Relaxed structures from a DFT study of an adlayer of chd on Ir(111)

They can include metastable forms and reference structures, such as a clean host or a free molecule. Learned potentials proposed many of the starting structures, and made any amorphous part.

A slab (C30H40Ir150), relaxed in rev-vdW-DF2 with the first 100 atoms held:
220
Lattice="13.643 0 0 -6.8215 11.8152 0 0 0 30" pbc="T T F"
Ir 1.364 0.788 6
Ir 4.093 0.788 6
Ir 6.821 0.788 6
Ir 9.55 0.788 6
Ir 12.279 0.788 6
Ir 0 3.151 6
Ir 2.729 3.151 6
Ir 5.457 3.151 6
Ir 8.186 3.151 6
Ir 10.914 3.151 6
Ir -1.364 5.514 6
Ir 1.364 5.514 6
Ir 4.093 5.514 6
Ir 6.822 5.514 6
Ir 9.55 5.514 6
Ir -2.729 7.877 6
Ir 0 7.877 6
Ir 2.729 7.877 6
Ir 5.457 7.877 6
Ir 8.186 7.877 6
Ir -4.093 10.24 6
Ir -1.364 10.24 6
Ir 1.364 10.24 6
Ir 4.093 10.24 6
Ir 6.822 10.24 6
Ir 0 0 8.228
Ir 2.729 0 8.228
Ir 5.457 0 8.228
Ir 8.186 0 8.228
Ir 10.914 0 8.228
Ir -1.364 2.363 8.228
Ir 1.364 2.363 8.228
Ir 4.093 2.363 8.228
Ir 6.822 2.363 8.228
Ir 9.55 2.363 8.228
Ir -2.729 4.726 8.228
Ir 0 4.726 8.228
Ir 2.729 4.726 8.228
Ir 5.457 4.726 8.228
Ir 8.186 4.726 8.228
Ir -4.093 7.089 8.228
Ir -1.364 7.089 8.228
Ir 1.364 7.089 8.228
Ir 4.093 7.089 8.228
Ir 6.821 7.089 8.228
Ir -5.457 9.452 8.228
Ir -2.729 9.452 8.228
Ir 0 9.452 8.228
Ir 2.729 9.452 8.228
Ir 5.457 9.452 8.228
Ir 0 1.575 10.456
Ir 2.729 1.575 10.456
Ir 5.457 1.575 10.456
Ir 8.186 1.575 10.456
Ir 10.914 1.575 10.456
Ir -1.364 3.938 10.456
Ir 1.364 3.938 10.456
Ir 4.093 3.938 10.456
Ir 6.822 3.938 10.456
Ir 9.55 3.938 10.456
Ir -2.729 6.301 10.456
Ir 0 6.301 10.456
Ir 2.729 6.301 10.456
Ir 5.457 6.301 10.456
Ir 8.186 6.301 10.456
Ir -4.093 8.665 10.456
Ir -1.364 8.665 10.456
Ir 1.364 8.665 10.456
Ir 4.093 8.665 10.456
Ir 6.821 8.665 10.456
Ir -5.457 11.027 10.456
Ir -2.729 11.027 10.456
Ir 0 11.027 10.456
Ir 2.729 11.027 10.456
Ir 5.457 11.027 10.456
Ir 1.364 0.788 12.684
Ir 4.093 0.788 12.684
Ir 6.821 0.788 12.684
Ir 9.55 0.788 12.684
Ir 12.279 0.788 12.684
Ir 0 3.151 12.684
Ir 2.729 3.151 12.684
Ir 5.457 3.151 12.684
Ir 8.186 3.151 12.684
Ir 10.914 3.151 12.684
Ir -1.364 5.514 12.684
Ir 1.364 5.514 12.684
Ir 4.093 5.514 12.684
Ir 6.822 5.514 12.684
Ir 9.55 5.514 12.684
Ir -2.729 7.877 12.684
Ir 0 7.877 12.684
Ir 2.729 7.877 12.684
Ir 5.457 7.877 12.684
Ir 8.186 7.877 12.684
Ir -4.093 10.24 12.684
Ir -1.364 10.24 12.684
Ir 1.364 10.24 12.684
Ir 4.093 10.24 12.684
Ir 6.822 10.24 12.684
Ir 2.727 -0.001 14.927
Ir 8.195 0.002 14.929
Ir -1.364 2.366 14.905
Ir 1.369 2.365 14.907
Ir 4.082 2.374 14.909
Ir 6.827 2.378 14.908
Ir 9.541 2.357 14.894
Ir -2.719 4.723 14.905
Ir -0.006 4.729 14.923
Ir 2.717 4.709 14.91
Ir 5.457 4.714 14.919
Ir 8.18 4.723 14.904
Ir -4.087 7.099 14.903
Ir -1.344 7.081 14.923
Ir 1.354 7.084 14.903
Ir 4.083 7.09 14.889
Ir 6.824 7.099 14.899
Ir 5.46 9.443 14.901
Ir -5.46 9.485 14.945
Ir -2.732 9.473 14.903
Ir 0.005 9.464 14.891
Ir 2.731 9.461 14.903
Ir -6.812 11.804 14.901
Ir -1.358 11.81 14.91
Ir 4.075 11.803 14.912
Ir -0.025 1.546 17.033
Ir 5.477 1.591 17.011
Ir 2.716 6.281 17.034
Ir 5.435 6.286 17.02
Ir 1.361 8.648 17.042
Ir 5.475 11.031 17.045
Ir 2.749 1.582 17.123
Ir 10.91 1.574 17.053
Ir 9.541 3.943 17.074
Ir -2.751 6.305 17.066
Ir 8.206 6.304 17.068
Ir 4.076 8.614 17.141
Ir -4.082 8.654 17.073
Ir -1.379 8.693 17.067
Ir 8.184 1.597 17.178
Ir -1.393 3.905 17.176
Ir 1.319 3.917 17.163
Ir 4.101 3.938 17.205
Ir 6.854 3.952 17.244
Ir 6.807 8.623 17.21
Ir -2.688 11.049 17.185
Ir 0.016 11.041 17.158
Ir -0.021 6.358 17.288
Ir -5.476 10.98 17.329
Ir 2.791 10.99 17.254
H 4.802 6.863 18.934
C 4.677 7.997 19.075
C 4.067 0.023 19.181
C 2.918 0.999 19.161
C 7.79 1.089 19.212
C -0.837 3.732 19.223
C 4.781 3.77 19.232
C 0.602 4.18 19.184
C 6.176 4.343 19.232
H 6.074 5.445 19.216
C 6.045 8.605 19.196
C 1.865 10.598 19.241
C 0.656 11.431 19.173
C 1.613 0.354 19.288
H 10.851 1.318 19.251
C 0.754 5.643 19.28
H -2.518 6.308 19.277
H 5.007 0.573 19.354
H 4.858 2.671 19.357
C -0.358 6.53 19.438
H 1.72 9.529 19.439
H 5.876 9.677 19.415
C 3.177 11.143 19.394
H 0.748 0.995 19.5
H 6.877 1.643 19.464
H -0.891 2.661 19.477
H 1.762 6.023 19.49
H -4.002 9.056 19.47
C -5.333 10.765 19.5
H -0.113 7.559 19.722
H 3.952 10.426 19.667
H 3.031 1.906 19.775
H 1.288 3.596 19.819
H -0.16 11.089 19.83
C 10.205 0.716 19.947
H 7.329 10.458 19.853
C -1.682 6.026 19.973
C -4.187 9.962 20.091
C 8.899 1.455 20.196
H 9.076 2.539 20.187
H 10.91 4.14 20.196
C -1.697 4.518 20.21
H -2.028 10.079 20.227
C -2.897 10.758 20.241
H 2.906 4.356 20.328
H 6.75 6.885 20.274
H 2.812 7.904 20.312
C 3.892 8.086 20.334
C 3.994 4.322 20.374
C 6.773 7.98 20.378
H 7.829 8.256 20.441
C 6.898 4.045 20.541
H 7.927 4.441 20.529
H 6.959 2.964 20.716
H 10.8 0.646 20.878
H -1.918 6.568 20.908
H -4.501 9.592 21.083
H 8.534 1.195 21.213
H -1.294 4.316 21.225
H -2.897 11.265 21.229
C 4.615 4.728 21.496
C 4.518 8.29 21.509
C 6.014 8.412 21.65
C 6.1 4.67 21.715
H 6.469 5.689 21.927
H 6.278 9.461 21.896
H 4.014 5.115 22.326
H 3.925 8.337 22.429
H 6.346 7.823 22.524
H 6.305 4.101 22.64

A slab (C30H40Ir150), relaxed in rev-vdW-DF2 with the first 100 atoms held:
220
Lattice="13.643 0 0 -6.8215 11.8152 0 0 0 30" pbc="T T F"
Ir 1.364 0.788 6
Ir 4.093 0.788 6
Ir 6.821 0.788 6
Ir 9.55 0.788 6
Ir 12.279 0.788 6
Ir 0 3.151 6
Ir 2.729 3.151 6
Ir 5.457 3.151 6
Ir 8.186 3.151 6
Ir 10.914 3.151 6
Ir -1.364 5.514 6
Ir 1.364 5.514 6
Ir 4.093 5.514 6
Ir 6.822 5.514 6
Ir 9.55 5.514 6
Ir -2.729 7.877 6
Ir 0 7.877 6
Ir 2.729 7.877 6
Ir 5.457 7.877 6
Ir 8.186 7.877 6
Ir -4.093 10.24 6
Ir -1.364 10.24 6
Ir 1.364 10.24 6
Ir 4.093 10.24 6
Ir 6.822 10.24 6
Ir 0 0 8.228
Ir 2.729 0 8.228
Ir 5.457 0 8.228
Ir 8.186 0 8.228
Ir 10.914 0 8.228
Ir -1.364 2.363 8.228
Ir 1.364 2.363 8.228
Ir 4.093 2.363 8.228
Ir 6.822 2.363 8.228
Ir 9.55 2.363 8.228
Ir -2.729 4.726 8.228
Ir 0 4.726 8.228
Ir 2.729 4.726 8.228
Ir 5.457 4.726 8.228
Ir 8.186 4.726 8.228
Ir -4.093 7.089 8.228
Ir -1.364 7.089 8.228
Ir 1.364 7.089 8.228
Ir 4.093 7.089 8.228
Ir 6.821 7.089 8.228
Ir -5.457 9.452 8.228
Ir -2.729 9.452 8.228
Ir 0 9.452 8.228
Ir 2.729 9.452 8.228
Ir 5.457 9.452 8.228
Ir 0 1.575 10.456
Ir 2.729 1.575 10.456
Ir 5.457 1.575 10.456
Ir 8.186 1.575 10.456
Ir 10.914 1.575 10.456
Ir -1.364 3.938 10.456
Ir 1.364 3.938 10.456
Ir 4.093 3.938 10.456
Ir 6.822 3.938 10.456
Ir 9.55 3.938 10.456
Ir -2.729 6.301 10.456
Ir 0 6.301 10.456
Ir 2.729 6.301 10.456
Ir 5.457 6.301 10.456
Ir 8.186 6.301 10.456
Ir -4.093 8.665 10.456
Ir -1.364 8.665 10.456
Ir 1.364 8.665 10.456
Ir 4.093 8.665 10.456
Ir 6.821 8.665 10.456
Ir -5.457 11.027 10.456
Ir -2.729 11.027 10.456
Ir 0 11.027 10.456
Ir 2.729 11.027 10.456
Ir 5.457 11.027 10.456
Ir 1.364 0.788 12.684
Ir 4.093 0.788 12.684
Ir 6.821 0.788 12.684
Ir 9.55 0.788 12.684
Ir 12.279 0.788 12.684
Ir 0 3.151 12.684
Ir 2.729 3.151 12.684
Ir 5.457 3.151 12.684
Ir 8.186 3.151 12.684
Ir 10.914 3.151 12.684
Ir -1.364 5.514 12.684
Ir 1.364 5.514 12.684
Ir 4.093 5.514 12.684
Ir 6.822 5.514 12.684
Ir 9.55 5.514 12.684
Ir -2.729 7.877 12.684
Ir 0 7.877 12.684
Ir 2.729 7.877 12.684
Ir 5.457 7.877 12.684
Ir 8.186 7.877 12.684
Ir -4.093 10.24 12.684
Ir -1.364 10.24 12.684
Ir 1.364 10.24 12.684
Ir 4.093 10.24 12.684
Ir 6.822 10.24 12.684
Ir 2.728 0.003 14.925
Ir 5.454 0.005 14.922
Ir 8.184 0.002 14.919
Ir -1.366 2.367 14.902
Ir 1.373 2.367 14.91
Ir 4.087 2.371 14.91
Ir 6.826 2.371 14.928
Ir 9.533 2.355 14.897
Ir -2.724 4.723 14.901
Ir -0.003 4.73 14.928
Ir 2.727 4.71 14.922
Ir 8.172 4.731 14.915
Ir -4.092 7.09 14.913
Ir -1.347 7.082 14.922
Ir 1.359 7.078 14.929
Ir 4.107 7.074 14.878
Ir 6.834 7.072 14.907
Ir 5.465 9.448 14.86
Ir -5.448 9.474 14.914
Ir -2.731 9.47 14.901
Ir -0.001 9.466 14.883
Ir 2.726 9.461 14.888
Ir -6.813 11.811 14.892
Ir 4.064 11.809 14.905
Ir 5.462 4.715 14.952
Ir -0.033 1.551 17.026
Ir 5.45 1.627 17.045
Ir 2.725 6.358 17.04
Ir 1.347 8.667 17.041
Ir 4.118 8.697 17.024
Ir 5.462 11.007 17.041
Ir 2.739 1.569 17.148
Ir 10.905 1.565 17.053
Ir 9.571 3.931 17.052
Ir -2.75 6.303 17.063
Ir -4.082 8.665 17.063
Ir -1.377 8.698 17.063
Ir 6.798 8.658 17.057
Ir 8.177 1.573 17.186
Ir -1.396 3.898 17.171
Ir 1.309 3.913 17.166
Ir 4.058 3.929 17.221
Ir 6.856 3.945 17.225
Ir 5.409 6.346 17.156
Ir 8.19 6.327 17.181
Ir -2.708 11.039 17.193
Ir 0.001 11.046 17.153
Ir -0.021 6.353 17.294
Ir -5.508 10.989 17.284
Ir 2.779 10.992 17.275
H 3.234 6.465 18.785
C 4.368 6.122 18.969
H 8.585 3.893 19.139
C 2.794 0.868 19.172
C 7.771 1.042 19.233
C -0.855 3.691 19.217
C 0.575 4.149 19.183
C 7.579 4.399 19.213
C 4.284 4.652 19.248
C 7.838 5.885 19.226
H -2.537 6.234 19.209
C 1.823 10.537 19.241
C 0.62 11.385 19.172
C -2.888 11.697 19.223
C 1.467 0.236 19.259
H 10.803 1.247 19.33
C 0.704 5.608 19.289
H -4.198 8.942 19.321
H 5.289 4.239 19.392
H 6.892 6.412 19.398
C -0.4 6.498 19.439
H 1.666 9.462 19.419
C -5.523 10.643 19.44
C 3.142 11.069 19.418
H 4.865 0.42 19.464
H 0.612 0.896 19.457
H 6.855 1.599 19.471
H -0.914 2.619 19.467
H 1.687 5.981 19.546
H -0.154 7.521 19.745
H 3.923 10.34 19.657
H 7.112 10.31 19.71
H 2.905 1.761 19.802
H 1.281 3.59 19.814
H -0.205 11.044 19.821
C -1.72 5.982 19.942
H 4.621 8.074 19.912
C 10.166 0.628 20.012
C -4.402 9.802 20.007
H 10.912 4.071 20.224
C -1.707 4.479 20.207
C 4.602 7.009 20.199
H -2.248 9.888 20.245
C -3.109 10.579 20.237
C 8.849 1.346 20.274
H 9.021 2.425 20.381
H 9.602 5.522 20.392
C 8.75 6.209 20.399
H 9.143 7.232 20.377
C 6.974 3.969 20.516
C 3.522 4.336 20.477
H 6.423 3.027 20.593
H 5.587 6.758 20.618
H 3.326 3.286 20.713
H 10.751 0.536 20.947
H -2.004 6.54 20.852
H 2.603 7.304 21.025
H -4.748 9.345 20.951
H -1.28 4.307 21.218
H -3.152 11.053 21.24
H 8.446 1.003 21.251
C 3.526 6.733 21.264
C 3.209 5.268 21.399
C 7.151 4.695 21.638
C 7.956 5.962 21.699
H 7.289 6.823 21.909
H 3.861 7.13 22.238
H 2.705 4.954 22.32
H 6.698 4.343 22.571
H 8.647 5.92 22.561

A slab (C30H40Ir150), relaxed in rev-vdW-DF2 with the first 100 atoms held:
220
Lattice="13.643 0 0 -6.8215 11.8152 0 0 0 30" pbc="T T F"
Ir 1.364 0.788 6
Ir 4.093 0.788 6
Ir 6.821 0.788 6
Ir 9.55 0.788 6
Ir 12.279 0.788 6
Ir 0 3.151 6
Ir 2.729 3.151 6
Ir 5.457 3.151 6
Ir 8.186 3.151 6
Ir 10.914 3.151 6
Ir -1.364 5.514 6
Ir 1.364 5.514 6
Ir 4.093 5.514 6
Ir 6.822 5.514 6
Ir 9.55 5.514 6
Ir -2.729 7.877 6
Ir 0 7.877 6
Ir 2.729 7.877 6
Ir 5.457 7.877 6
Ir 8.186 7.877 6
Ir -4.093 10.24 6
Ir -1.364 10.24 6
Ir 1.364 10.24 6
Ir 4.093 10.24 6
Ir 6.822 10.24 6
Ir 0 0 8.228
Ir 2.729 0 8.228
Ir 5.457 0 8.228
Ir 8.186 0 8.228
Ir 10.914 0 8.228
Ir -1.364 2.363 8.228
Ir 1.364 2.363 8.228
Ir 4.093 2.363 8.228
Ir 6.822 2.363 8.228
Ir 9.55 2.363 8.228
Ir -2.729 4.726 8.228
Ir 0 4.726 8.228
Ir 2.729 4.726 8.228
Ir 5.457 4.726 8.228
Ir 8.186 4.726 8.228
Ir -4.093 7.089 8.228
Ir -1.364 7.089 8.228
Ir 1.364 7.089 8.228
Ir 4.093 7.089 8.228
Ir 6.821 7.089 8.228
Ir -5.457 9.452 8.228
Ir -2.729 9.452 8.228
Ir 0 9.452 8.228
Ir 2.729 9.452 8.228
Ir 5.457 9.452 8.228
Ir 0 1.575 10.456
Ir 2.729 1.575 10.456
Ir 5.457 1.575 10.456
Ir 8.186 1.575 10.456
Ir 10.914 1.575 10.456
Ir -1.364 3.938 10.456
Ir 1.364 3.938 10.456
Ir 4.093 3.938 10.456
Ir 6.822 3.938 10.456
Ir 9.55 3.938 10.456
Ir -2.729 6.301 10.456
Ir 0 6.301 10.456
Ir 2.729 6.301 10.456
Ir 5.457 6.301 10.456
Ir 8.186 6.301 10.456
Ir -4.093 8.665 10.456
Ir -1.364 8.665 10.456
Ir 1.364 8.665 10.456
Ir 4.093 8.665 10.456
Ir 6.821 8.665 10.456
Ir -5.457 11.027 10.456
Ir -2.729 11.027 10.456
Ir 0 11.027 10.456
Ir 2.729 11.027 10.456
Ir 5.457 11.027 10.456
Ir 1.364 0.788 12.684
Ir 4.093 0.788 12.684
Ir 6.821 0.788 12.684
Ir 9.55 0.788 12.684
Ir 12.279 0.788 12.684
Ir 0 3.151 12.684
Ir 2.729 3.151 12.684
Ir 5.457 3.151 12.684
Ir 8.186 3.151 12.684
Ir 10.914 3.151 12.684
Ir -1.364 5.514 12.684
Ir 1.364 5.514 12.684
Ir 4.093 5.514 12.684
Ir 6.822 5.514 12.684
Ir 9.55 5.514 12.684
Ir -2.729 7.877 12.684
Ir 0 7.877 12.684
Ir 2.729 7.877 12.684
Ir 5.457 7.877 12.684
Ir 8.186 7.877 12.684
Ir -4.093 10.24 12.684
Ir -1.364 10.24 12.684
Ir 1.364 10.24 12.684
Ir 4.093 10.24 12.684
Ir 6.822 10.24 12.684
Ir 0.01 0.007 14.9
Ir 2.719 0.008 14.904
Ir 8.182 0.003 14.933
Ir -1.361 2.371 14.902
Ir 1.364 2.379 14.894
Ir 4.101 2.38 14.902
Ir 6.836 2.366 14.927
Ir 9.539 2.352 14.902
Ir -2.711 4.711 14.931
Ir -0.009 4.728 14.926
Ir 2.733 4.721 14.916
Ir 5.464 4.728 14.932
Ir 8.171 4.712 14.911
Ir -1.357 7.079 14.902
Ir 1.354 7.083 14.894
Ir 4.099 7.092 14.899
Ir 6.813 7.078 14.893
Ir 9.549 7.082 14.898
Ir -2.742 9.445 14.903
Ir 2.738 9.437 14.893
Ir -5.45 9.456 14.909
Ir -0.009 9.463 14.909
Ir 5.459 9.458 14.898
Ir -1.363 11.807 14.941
Ir 4.11 11.809 14.897
Ir 2.717 6.343 17.026
Ir 8.199 6.316 17.05
Ir 6.815 8.647 17.04
Ir 2.728 11.003 17.034
Ir 0.008 1.558 17.05
Ir 2.73 1.63 17.068
Ir 5.444 1.58 17.055
Ir 10.904 1.568 17.053
Ir 9.543 3.917 17.067
Ir -2.741 6.315 17.063
Ir -1.367 8.658 17.075
Ir 1.33 8.664 17.055
Ir -2.728 11.051 17.087
Ir 1.365 3.97 17.163
Ir 4.09 3.97 17.178
Ir 0.011 6.33 17.194
Ir 5.422 6.352 17.159
Ir -4.097 8.627 17.181
Ir 4.079 8.678 17.183
Ir -0.003 11.037 17.215
Ir 5.501 11.043 17.151
Ir -5.44 11.068 17.18
Ir 8.196 1.56 17.26
Ir -1.409 3.911 17.285
Ir 6.85 3.954 17.293
H 3.092 10.446 18.835
H -3.274 10.992 18.83
C 3.966 9.665 19.038
C -4.461 10.699 18.992
C 0.797 4.391 19.189
C 4.667 4.479 19.195
C 0.478 5.867 19.236
C 4.906 5.968 19.201
H 7.947 6.383 19.238
C -4.463 9.207 19.179
C 5.223 10.485 19.171
H 9.213 0.303 19.25
C 8.197 0.724 19.309
C -0.404 3.54 19.271
C 5.919 3.711 19.299
H -2.582 6.057 19.305
C 0.35 11.43 19.294
C -1.721 4.073 19.44
C 7.195 4.343 19.415
H 3.968 6.503 19.415
H 8.137 8.904 19.408
H 6.053 9.792 19.417
H -0.245 2.471 19.464
H 1.389 6.437 19.481
H 5.353 0.742 19.628
H 5.842 2.657 19.572
H 11.147 3.347 19.71
H 8.016 3.688 19.698
H 0.799 10.485 19.657
H 1.634 4.051 19.822
H 3.855 4.112 19.845
C 7.33 5.755 19.937
C -1.927 5.465 19.996
H 11.093 0.369 20.125
H 1.864 0.726 20.147
H -1.558 10.881 20.149
C -0.889 11.752 20.119
C -0.62 6.218 20.236
C 5.98 6.421 20.186
H -0.797 7.306 20.239
H 6.069 7.519 20.173
H -2.547 9.085 20.174
C -4.71 11.478 20.231
H 2.738 8.277 20.29
C -3.593 8.78 20.35
C 3.495 9.069 20.314
C 5.119 11.497 20.301
H 12.852 0.296 20.37
C 8.211 1.581 20.507
H -3.592 7.686 20.47
H 9.042 2.292 20.593
H -2.509 5.391 20.935
H 7.928 5.723 20.868
H -0.239 5.949 21.244
H 5.632 6.144 21.204
C -4.582 10.879 21.432
C 6.29 0.38 21.545
C 3.946 9.558 21.487
C 7.383 1.405 21.554
C -4.153 9.449 21.627
C 4.907 10.711 21.615
H 5.385 0.769 22.047
H -5.02 8.865 21.996
H 5.885 10.326 21.968
H -0.213 11.321 22.147
H -4.796 11.457 22.338
H 3.593 9.105 22.419
H -3.407 9.401 22.44
H 4.554 11.388 22.414
H 7.533 1.99 22.467

A slab (C30H40Ir150), relaxed in rev-vdW-DF2 with the first 100 atoms held:
220
Lattice="13.643 0 0 -6.8215 11.8152 0 0 0 30" pbc="T T F"
Ir 1.364 0.788 6
Ir 4.093 0.788 6
Ir 6.821 0.788 6
Ir 9.55 0.788 6
Ir 12.279 0.788 6
Ir 0 3.151 6
Ir 2.729 3.151 6
Ir 5.457 3.151 6
Ir 8.186 3.151 6
Ir 10.914 3.151 6
Ir -1.364 5.514 6
Ir 1.364 5.514 6
Ir 4.093 5.514 6
Ir 6.822 5.514 6
Ir 9.55 5.514 6
Ir -2.729 7.877 6
Ir 0 7.877 6
Ir 2.729 7.877 6
Ir 5.457 7.877 6
Ir 8.186 7.877 6
Ir -4.093 10.24 6
Ir -1.364 10.24 6
Ir 1.364 10.24 6
Ir 4.093 10.24 6
Ir 6.822 10.24 6
Ir 0 0 8.228
Ir 2.729 0 8.228
Ir 5.457 0 8.228
Ir 8.186 0 8.228
Ir 10.914 0 8.228
Ir -1.364 2.363 8.228
Ir 1.364 2.363 8.228
Ir 4.093 2.363 8.228
Ir 6.822 2.363 8.228
Ir 9.55 2.363 8.228
Ir -2.729 4.726 8.228
Ir 0 4.726 8.228
Ir 2.729 4.726 8.228
Ir 5.457 4.726 8.228
Ir 8.186 4.726 8.228
Ir -4.093 7.089 8.228
Ir -1.364 7.089 8.228
Ir 1.364 7.089 8.228
Ir 4.093 7.089 8.228
Ir 6.821 7.089 8.228
Ir -5.457 9.452 8.228
Ir -2.729 9.452 8.228
Ir 0 9.452 8.228
Ir 2.729 9.452 8.228
Ir 5.457 9.452 8.228
Ir 0 1.575 10.456
Ir 2.729 1.575 10.456
Ir 5.457 1.575 10.456
Ir 8.186 1.575 10.456
Ir 10.914 1.575 10.456
Ir -1.364 3.938 10.456
Ir 1.364 3.938 10.456
Ir 4.093 3.938 10.456
Ir 6.822 3.938 10.456
Ir 9.55 3.938 10.456
Ir -2.729 6.301 10.456
Ir 0 6.301 10.456
Ir 2.729 6.301 10.456
Ir 5.457 6.301 10.456
Ir 8.186 6.301 10.456
Ir -4.093 8.665 10.456
Ir -1.364 8.665 10.456
Ir 1.364 8.665 10.456
Ir 4.093 8.665 10.456
Ir 6.821 8.665 10.456
Ir -5.457 11.027 10.456
Ir -2.729 11.027 10.456
Ir 0 11.027 10.456
Ir 2.729 11.027 10.456
Ir 5.457 11.027 10.456
Ir 1.364 0.788 12.684
Ir 4.093 0.788 12.684
Ir 6.821 0.788 12.684
Ir 9.55 0.788 12.684
Ir 12.279 0.788 12.684
Ir 0 3.151 12.684
Ir 2.729 3.151 12.684
Ir 5.457 3.151 12.684
Ir 8.186 3.151 12.684
Ir 10.914 3.151 12.684
Ir -1.364 5.514 12.684
Ir 1.364 5.514 12.684
Ir 4.093 5.514 12.684
Ir 6.822 5.514 12.684
Ir 9.55 5.514 12.684
Ir -2.729 7.877 12.684
Ir 0 7.877 12.684
Ir 2.729 7.877 12.684
Ir 5.457 7.877 12.684
Ir 8.186 7.877 12.684
Ir -4.093 10.24 12.684
Ir -1.364 10.24 12.684
Ir 1.364 10.24 12.684
Ir 4.093 10.24 12.684
Ir 6.822 10.24 12.684
Ir 5.447 0.003 14.899
Ir 8.184 0.019 14.903
Ir 10.911 0.017 14.899
Ir -1.364 2.368 14.919
Ir 1.374 2.366 14.918
Ir 4.086 2.379 14.925
Ir 6.823 2.381 14.913
Ir 9.557 2.365 14.897
Ir -2.711 4.719 14.902
Ir 0.001 4.724 14.93
Ir 2.722 4.712 14.923
Ir 8.177 4.715 14.907
Ir -4.087 7.092 14.899
Ir -1.341 7.072 14.919
Ir 1.362 7.07 14.899
Ir 4.085 7.089 14.903
Ir 6.828 7.098 14.893
Ir -0.002 9.449 14.877
Ir 5.458 9.444 14.899
Ir -5.462 9.476 14.936
Ir -2.739 9.469 14.901
Ir 2.731 9.453 14.879
Ir -6.814 11.811 14.899
Ir -4.1 11.812 14.929
Ir 5.455 4.721 14.953
Ir -0.019 1.547 17.039
Ir 5.497 1.555 17.037
Ir 2.723 10.979 17.044
Ir 5.447 11.03 17.044
Ir 9.549 3.956 17.06
Ir -2.74 6.3 17.062
Ir 2.74 6.302 17.054
Ir 5.47 6.297 17.063
Ir 8.224 6.281 17.066
Ir -4.081 8.646 17.066
Ir -1.372 8.688 17.061
Ir 1.368 8.679 17.052
Ir 0.002 11 17.062
Ir 8.213 1.526 17.17
Ir 10.906 1.549 17.182
Ir 2.749 1.556 17.152
Ir -1.388 3.915 17.185
Ir 1.335 3.916 17.164
Ir 4.105 3.93 17.209
Ir 6.86 3.916 17.245
Ir 6.812 8.608 17.171
Ir 4.048 8.682 17.165
Ir -2.689 11.031 17.195
Ir -0.002 6.368 17.269
Ir -5.508 10.965 17.293
H 5.574 6.717 18.797
C 5.973 7.877 18.962
C 2.842 0.876 19.184
C 8.869 1.313 19.212
C 4.788 3.658 19.22
C -0.813 3.805 19.236
C 0.635 4.22 19.181
C 4.68 8.608 19.175
C -2.845 11.695 19.226
C 1.518 0.245 19.275
C 10.362 1.508 19.252
H 4.792 2.547 19.271
C 6.232 4.101 19.284
C 0.818 5.679 19.258
H -2.432 6.418 19.305
H -4.169 8.928 19.347
H 6.263 5.189 19.436
H 1.835 6.046 19.445
C -0.27 6.596 19.422
H 4.923 0.397 19.46
H 0.665 0.907 19.474
H 8.363 2.242 19.495
H -0.88 2.741 19.503
H 4.927 9.642 19.474
C -5.481 10.654 19.454
H 4.467 11.392 19.506
H 10.584 2.533 19.579
H 0.01 7.623 19.68
H 2.954 1.77 19.819
H 1.312 3.629 19.818
H 7.159 10.335 19.752
H 0.484 11.652 19.764
C 8.326 0.173 19.985
C -1.591 6.129 19.988
C -4.359 9.803 20.02
C 11.138 0.5 20.091
H 3.687 6.909 20.051
H 7.799 7.329 20.122
C -1.628 4.625 20.238
C 6.753 7.637 20.203
H -2.199 9.888 20.236
C -3.061 10.575 20.238
H 12.141 0.891 20.328
H 10.969 4.282 20.272
C 3.864 7.972 20.288
C 4.039 4.168 20.409
H 2.96 4.319 20.364
H 2.884 8.463 20.405
C 6.868 3.519 20.542
H 6.735 2.425 20.582
H 7.949 3.737 20.606
H -1.795 6.682 20.924
H -4.705 9.36 20.971
C 2.181 11.451 21.019
H -1.196 4.42 21.24
H -3.095 11.05 21.241
C 10.38 0.119 21.37
C 6.151 7.774 21.402
C 4.687 4.382 21.569
C 4.687 8.069 21.591
H 1.718 10.669 21.629
C 6.161 4.159 21.765
H 4.119 11.167 21.929
H 10.313 0.997 22.045
H 6.637 5.129 21.996
H 4.578 9.076 22.036
H 4.281 7.374 22.348
H 6.748 7.644 22.311
H 4.121 4.73 22.44
H 6.324 3.53 22.659
